Relaxed crystal structures

Ni8Pt8B (I4/mmm), relaxed in r2SCAN:
{"group": "I4/mmm", "cell": {"a": 7.801, "c": 7.209}, "sites": [["B", "2a", 0, 0, 0], ["Pt", "8i", 0.2622, 0, 0], ["Pt", "8j", 0.2496, 0.5, 0], ["Ni", "4e", 0, 0, 0.2679], ["Ni", "4d", 0, 0.5, 0.25], ["Ni", "8f", 0.25, 0.25, 0.25]]}

Ni6Pt10B (I4/mmm), relaxed in r2SCAN:
{"group": "I4/mmm", "cell": {"a": 7.858, "c": 7.522}, "sites": [["B", "2a", 0, 0, 0], ["Pt", "8i", 0.2646, 0, 0], ["Pt", "8j", 0.2414, 0.5, 0], ["Pt", "4e", 0, 0, 0.268], ["Ni", "4d", 0, 0.5, 0.25], ["Ni", "8f", 0.25, 0.25, 0.25]]}

Ni12Pt12B (Fmmm), relaxed in r2SCAN:
{"group": "Fmmm", "cell": {"a": 10.959, "b": 16.497, "c": 7.194}, "sites": [["B", "4a", 0, 0, 0], ["Pt", "16o", 0.1295, 0.0888, 0], ["Pt", "16o", 0.1247, 0.252, 0], ["Pt", "16o", 0.1268, 0.416, 0], ["Ni", "8i", 0, 0, 0.2686], ["Ni", "16m", 0, 0.1688, 0.252], ["Ni", "8d", 0.25, 0, 0.25], ["Ni", "16k", 0.25, 0.1685, 0.25]]}

NiPt2B (Pnma), relaxed in r2SCAN:
{"group": "Pnma", "cell": {"a": 5.371, "b": 7.177, "c": 4.959}, "sites": [["Ni", "4c", 0.0351, 0.25, 0.8508], ["Pt", "8d", 0.1771, 0.0616, 0.3095], ["B", "4c", 0.8853, 0.25, 0.4667]]}

NiPt2B (Pnma), relaxed in r2SCAN:
{"group": "Pnma", "cell": {"a": 5.413, "b": 5.448, "c": 6.634}, "sites": [["Ni", "4c", 0.0034, 0.25, 0.0034], ["Pt", "8d", 0.1405, 0.5004, 0.3206], ["B", "4c", 0.1563, 0.25, 0.5965]]}

Ni8Pt8B (Amm2), relaxed in r2SCAN:
{"group": "Amm2", "cell": {"a": 3.796, "b": 3.56, "c": 32.134}, "sites": [["B", "2a", 0, 0, 0.5011], ["Ni", "2a", 0, 0, 0.0408], ["Ni", "2b", 0.5, 0, 0.0995], ["Ni", "2a", 0, 0, 0.1603], ["Ni", "2b", 0.5, 0, 0.22], ["Ni", "2a", 0, 0, 0.28], ["Ni", "2b", 0.5, 0, 0.3402], ["Ni", "2a", 0, 0, 0.3995], ["Ni", "2b", 0.5, 0, 0.4589], ["Pt", "2b", 0.5, 0, 0.5376], ["Pt", "2a", 0, 0, 0.6005], ["Pt", "2b", 0.5, 0, 0.6598], ["Pt", "2a", 0, 0, 0.72], ["Pt", "2b", 0.5, 0, 0.7802], ["Pt", "2a", 0, 0, 0.8401], ["Pt", "2b", 0.5, 0, 0.8998], ["Pt", "2a", 0, 0, 0.9622]]}

Ni8Pt8B (I4/mmm), relaxed in r2SCAN:
{"group": "I4/mmm", "cell": {"a": 5.451, "c": 14.613}, "sites": [["B", "2a", 0, 0, 0], ["Ni", "8h", 0.2583, 0.2583, 0], ["Ni", "8f", 0.25, 0.25, 0.25], ["Pt", "4e", 0, 0, 0.1372], ["Pt", "8g", 0, 0.5, 0.1262], ["Pt", "4e", 0, 0, 0.3717]]}
